Relaxed structures: amorphous Co62B21Fe17

A learned potential made each cell by melting and quenching, and DFT then relaxed it at 0 K.

A cell of the glass, with its volume free (B21Co61Fe17), relaxed in r2SCAN:
99
Lattice="9.93 0 0 0 9.93 0 0 0 9.93" pbc="T T T"
Co 8.243 6.174 0.014
B 9.053 2.584 0.161
B 6.199 9.098 0.213
Co 0.626 8.974 0.303
Fe 0.264 4.467 0.361
B 1.909 5.771 0.534
Co 0.953 1.715 0.703
Co 6.007 7.092 0.745
Co 2.533 7.762 0.832
Co 8.106 8.638 0.906
Co 4.351 9.156 1.106
Co 2.506 3.865 1.172
Co 3.438 1.678 1.279
Co 0.278 6.752 1.323
Co 7.893 3.755 1.448
Co 8.485 1.359 1.592
B 6.984 5.548 1.683
Co 6.357 0.601 1.822
Fe 5.596 2.816 1.779
Co 4.843 5.118 1.756
B 4.316 7.116 1.813
B 9.724 9.81 1.802
B 8.928 5.338 2.005
Fe 2.093 9.838 2.02
Fe 0.084 3.283 2.426
Co 2.603 6.004 2.458
Fe 5.935 8.432 2.738
Co 7.933 6.829 2.965
Fe 0.596 8.257 3.101
Fe 4.326 0.586 3.205
Fe 2.191 2.144 3.202
B 1.893 4.228 3.175
Co 3.363 8.17 3.248
Co 8.309 9.325 3.217
Co 3.896 3.692 3.346
Co 6.366 4.479 3.435
Co 0.186 1.009 3.468
Co 0.449 5.721 3.578
Fe 7.851 2.149 3.698
B 6.531 0.305 3.905
Co 5.121 6.545 3.891
Co 8.564 4.441 4.038
Co 5.6 2.257 4.229
Co 2.332 9.812 4.545
Co 2.668 5.213 4.807
B 8.174 0.283 4.943
Co 0.91 3.514 4.886
Co 1.739 7.314 4.926
Fe 6.951 8.332 4.93
B 1.354 1.567 5.066
Co 9.148 7.24 5.112
Co 7.055 5.859 5.223
Co 4.703 9.045 5.174
B 3.699 7.234 5.253
Fe 3.635 1.757 5.439
Fe 4.76 4.575 5.409
Co 0.223 9.382 5.431
Co 9.292 1.815 5.743
Fe 6.838 3.453 5.899
Fe 6.377 0.848 5.953
Fe 8.958 4.356 6.422
Co 5.323 7.018 6.544
Co 1.031 5.434 6.565
B 7.414 7.344 6.646
B 0.826 7.481 6.629
Co 2.723 3.568 6.662
Co 2.675 8.59 6.81
Co 1.751 1.021 6.899
B 6.117 8.834 6.905
Co 8.226 9.379 6.872
Co 3.086 6.308 7.118
Co 4.29 0.241 7.261
B 9.71 0.814 7.404
Co 5.041 2.433 7.386
Co 7.851 2.033 7.56
Co 7.039 5.539 7.631
Co 9.103 6.84 7.578
Fe 4.709 4.738 7.773
Co 0.503 8.944 7.881
Fe 0.414 2.849 8.113
B 6.509 3.571 8.151
B 0.023 5.116 8.301
Co 6.545 0.254 8.396
Co 7.098 7.873 8.597
Co 2.215 4.551 8.695
B 5.598 6.456 8.727
B 0.971 0.769 8.809
Co 2.739 2.134 8.795
Co 1.228 6.785 8.838
Co 4.607 8.282 8.751
Co 8.351 3.996 8.865
Co 2.679 9.665 9.14
B 9.145 8 9.2
Co 8.903 0.606 9.253
Co 4.838 0.977 9.589
Co 6.881 2.227 9.725
Co 4.429 3.404 9.685
Co 3.835 6.052 9.747
Co 6.268 4.789 9.823

A cell of the glass, with its volume free (B21Co63Fe17), relaxed in r2SCAN:
101
Lattice="10.0092 0 0 0 10.0092 0 0 0 10.0092" pbc="T T T"
Fe 5.077 6.886 0.429
Co 7.293 2.241 0.481
Co 4.967 4.042 0.523
Co 8.652 4.779 0.526
B 5.943 0.687 0.751
B 2.39 3.32 0.796
Fe 2.916 5.368 0.799
Fe 2.565 9.953 0.832
Fe 4.072 1.897 1.016
B 6.541 5.105 0.984
Co 6.602 8.621 0.98
Fe 8.543 9.988 0.978
B 0.595 0.705 1.136
Co 9.694 2.508 1.085
Co 8.838 7.44 1.065
Co 0.711 6.093 1.357
B 0.856 4.036 1.56
Co 3.548 7.902 1.931
Fe 0.623 8.581 1.88
Co 1.771 2.093 2.295
B 8.244 2.416 2.347
Co 4.687 0.059 2.439
Co 4.872 5.691 2.416
Co 7.283 6.342 2.386
Co 6.957 0.83 2.486
Co 3.71 3.662 2.561
Co 6.645 3.761 2.605
Co 9.02 4.414 2.723
Co 9.588 0.706 2.954
Co 8.137 8.738 3.04
B 3.522 1.582 3.112
Co 5.768 8.078 3.229
Fe 2.224 9.789 3.2
Fe 1.895 7.007 3.328
Co 1.457 4.55 3.373
Co 9.529 6.618 3.645
Co 5.377 2.136 3.847
Co 0.025 2.729 3.916
B 3.895 8.674 3.852
B 5.989 6.295 4.109
B 3.204 4.901 4.191
Fe 7.829 1.983 4.328
Co 0.206 8.883 4.321
Co 4.026 6.695 4.414
Co 5.129 4.448 4.587
B 9.809 4.754 4.62
Co 7.572 5.221 4.626
Co 6.265 0.042 4.659
Co 3.035 2.849 4.655
Co 3.83 0.538 4.935
Co 1.354 1.006 5.036
Co 7.556 7.592 4.973
B 6.689 3.351 5.207
Co 2.474 8.378 5.339
Co 8.665 0.164 5.373
B 0.706 7.357 5.37
Co 1.932 5.847 5.495
Co 4.918 8.502 5.725
B 9.641 1.913 5.806
Co 1.152 3.621 5.827
Co 8.673 3.603 5.888
Co 5.102 2.364 6.257
Co 9.681 5.909 6.269
Fe 5.601 6.389 6.287
B 3.47 6.59 6.426
B 2.626 9.964 6.463
Co 3.575 4.301 6.59
Co 9.281 8.245 6.623
Co 6.968 9.102 6.723
Co 6.507 4.391 6.834
Co 2.697 1.88 7.041
Co 0.555 0.269 7.165
Co 7.671 6.607 7.271
B 8.508 0.106 7.442
Fe 4.794 0.21 7.369
Fe 7.426 2.068 7.366
Co 1.381 7.731 7.405
Co 0.118 2.591 7.686
B 1.796 3.639 7.744
Co 3.803 7.874 7.867
B 5.052 3.624 7.978
Fe 8.753 4.613 8.002
Fe 2.282 5.686 8.175
Co 4.711 5.597 8.432
Co 5.961 7.974 8.43
Co 2.5 9.717 8.414
Co 6.868 0.199 8.944
Fe 8.386 8.469 8.873
B 3.493 1.275 9.026
Co 5.348 1.969 8.998
Co 3.287 3.405 8.986
Fe 9.965 6.578 8.975
Co 9.149 1.048 9.077
Co 6.79 4.027 9.113
B 8.884 3.036 9.33
Co 0.862 4.157 9.519
Co 1.578 1.75 9.565
Co 7.293 6.424 9.586
Co 0.537 9.179 9.57
Fe 2.399 7.6 9.838
Co 4.584 9.482 9.828

A cell of the glass, with its volume free (B21Co61Fe17), relaxed in r2SCAN:
99
Lattice="9.9309 0 0 0 9.9309 0 0 0 9.9309" pbc="T T T"
Fe 5.731 5.509 0.014
Fe 0.091 9.073 0.041
B 4.079 6.683 0.394
B 6.034 9.727 0.403
Co 6.55 7.678 0.517
Co 2.289 0.027 0.632
Co 4.336 8.641 0.553
Co 9.426 5.132 0.67
Co 0.224 1.407 0.811
Co 2.354 2.723 0.838
B 0.823 6.752 0.861
Co 7.966 0.218 1.043
Co 4.472 1.189 1.046
B 0.492 3.491 1.111
Co 8.771 7.411 1.119
Co 8.346 2.789 1.398
Fe 3.694 4.841 1.399
Co 2.591 7.246 1.699
Fe 5.827 3.214 1.797
Co 7.153 5.269 1.807
B 2.67 1.352 2.312
Co 4.998 6.771 2.267
Co 1.382 5.085 2.409
Co 5.855 9.383 2.418
B 9.124 1.126 2.479
B 9.418 4.15 2.475
Co 1.034 9.896 2.649
Fe 3.482 9.29 2.688
Co 0.545 7.607 2.789
Co 0.758 2.489 2.856
Co 7.163 7.604 2.925
Co 8.748 9.158 2.989
Fe 7.098 1.359 3.122
Co 8.907 5.925 3.244
B 3.189 5.974 3.171
Fe 2.87 3.311 3.252
Co 4.599 1.519 3.449
Co 4.82 4.506 3.626
Co 7.826 3.695 3.686
B 5.986 2.791 4.153
Fe 6.645 5.818 4.206
Co 2.33 0.817 4.372
Co 9.324 1.492 4.442
Co 2.361 8.014 4.363
Co 0.242 4.114 4.507
Co 7.196 9.494 4.601
Co 4.304 6.823 4.668
B 6.08 7.819 4.836
Co 4.665 9.365 4.81
Co 0.374 6.516 4.926
Co 0.175 8.99 4.906
Fe 2.482 5.17 4.998
B 7.614 2.412 5.235
Co 4.066 3.001 5.433
Co 8.112 7.443 5.436
Fe 1.759 2.788 5.624
Co 5.895 1.325 5.715
Co 6.255 3.978 5.686
B 4.543 5.072 5.733
Co 8.417 5.029 5.823
B 2.058 9.301 5.903
Co 8.204 0.726 6.388
Co 0.663 0.805 6.385
Co 5.945 6.421 6.403
Co 3.331 0.925 6.568
Co 9.514 2.939 6.62
Co 1.426 7.423 6.713
Co 6.336 8.864 6.698
Co 3.698 8.413 6.798
B 9.363 6.542 6.904
Fe 0.962 4.97 6.964
Co 3.335 6.035 7.086
Fe 9.198 8.674 7.272
Co 7.366 2.866 7.407
B 7.044 4.973 7.442
B 6.724 0.935 7.707
B 1.569 2.064 7.658
Co 5.026 2.299 7.667
Co 5.14 4.59 7.746
Co 2.785 3.695 7.887
Co 7.557 6.969 8.048
Fe 1.539 9.392 8.023
Co 8.877 4.911 8.201
Fe 5.044 7.394 8.445
Co 5.131 0.002 8.487
Fe 8.921 1.234 8.647
Co 3.188 1.423 8.839
Co 0.127 6.892 8.834
B 3.379 9.212 8.808
Co 7.491 9.249 8.845
Co 0.414 3.225 9.007
B 3.803 5.443 9.042
B 1.202 1.207 9.128
Co 2.533 7.39 9.122
Fe 7.279 3.881 9.538
Co 6.552 1.684 9.674
Co 4.498 3.338 9.74
Fe 1.808 5.11 9.711
B 7.847 6.058 9.796

A cell of the glass, with its volume free (B21Co63Fe17), relaxed in r2SCAN:
101
Lattice="9.9955 0 0 0 9.9955 0 0 0 9.9955" pbc="T T T"
Co 7.608 0.122 0.036
Co 0.734 7.5 0.299
Fe 8.396 2.521 0.575
Fe 2.722 9.172 0.624
Co 2.48 5.686 0.742
Co 8.444 6.65 0.745
Co 5.229 9.825 0.742
Fe 3.039 1.544 0.754
Co 0.803 2.2 0.801
Co 4.452 3.883 0.796
Co 6.073 5.861 0.775
B 9.015 8.735 0.799
Co 0.093 4.876 0.966
Co 6.019 2.082 1.208
Fe 4.507 7.533 1.287
Co 7.225 8.446 1.726
Co 7.646 4.394 1.836
Co 2.315 3.64 1.907
Co 8.9 0.609 2.028
Co 1.092 9.912 2.04
B 6.865 0.424 2.099
B 0.339 6.554 2.092
Co 2.12 7.626 2.344
B 4.086 2.26 2.445
Co 3.614 0.06 2.632
Co 3.873 5.604 2.641
Co 9.873 3.237 2.692
Co 9.469 8.227 2.753
Fe 5.567 3.784 2.896
Co 6.308 6.304 3.032
Co 5.528 8.879 3.136
Co 1.964 1.791 3.227
Fe 7.712 2.312 3.22
Co 1.511 5.375 3.234
Co 8.856 5.877 3.386
Co 5.653 1.192 3.502
B 7.563 7.704 3.546
B 7.194 4.637 3.937
Co 3.416 3.714 4.04
Co 7.771 9.75 4.015
B 3.79 1.676 4.096
Fe 3.777 7.481 4.062
Co 1.926 9.393 4.13
Co 9.936 1.238 4.287
Co 0.978 7.323 4.484
B 9.891 9.193 4.627
Fe 1.171 3.576 4.767
Co 8.847 3.826 4.799
Fe 5.131 5.226 4.827
Co 5.998 7.876 5.08
Co 4.095 9.909 5.065
Co 8.634 7.7 5.187
Co 5.27 2.646 5.315
Co 2.474 5.811 5.448
Co 7.832 1.867 5.55
B 6.915 3.76 5.542
Fe 7.33 5.866 5.745
Co 2.739 2.064 5.814
Fe 9.961 5.582 5.948
Co 6.24 0.255 5.966
Fe 1.332 0.173 6.178
Co 2.879 8.171 6.282
Co 8.795 9.824 6.312
Co 0.01 2.282 6.469
Co 3.632 4.224 6.591
B 4.911 8.818 6.72
Fe 4.713 6.645 6.769
Fe 0.48 7.878 6.792
B 4.65 1.857 6.958
B 8.583 6.886 7.147
Co 1.367 4.115 7.217
Co 5.866 4.555 7.167
Co 6.949 8.139 7.167
Co 8.369 4.016 7.293
Co 3.516 0.342 7.391
Co 6.536 2.301 7.401
B 3.15 2.557 7.739
B 0.045 9.991 7.837
Fe 2.252 6.343 7.969
B 7.659 9.816 7.996
Co 5.757 0.003 8.344
Co 8.699 1.531 8.277
Co 1.449 1.56 8.302
B 4.477 3.811 8.507
Co 7.246 6.02 8.469
Fe 1.791 8.92 8.494
Co 9.696 5.92 8.559
Co 4.184 8.206 8.583
Co 8.945 8.336 8.678
Co 9.944 3.408 8.969
Co 4.673 1.954 9.066
Co 4.443 5.75 9.074
B 3.783 0.138 9.277
B 6.726 1.731 9.283
Co 2.608 3.59 9.348
B 1.244 4.972 9.269
Co 6.447 3.803 9.395
Co 6.436 7.947 9.531
B 8.328 4.729 9.724
B 2.829 7.348 9.789
Fe 0.175 0.183 9.878
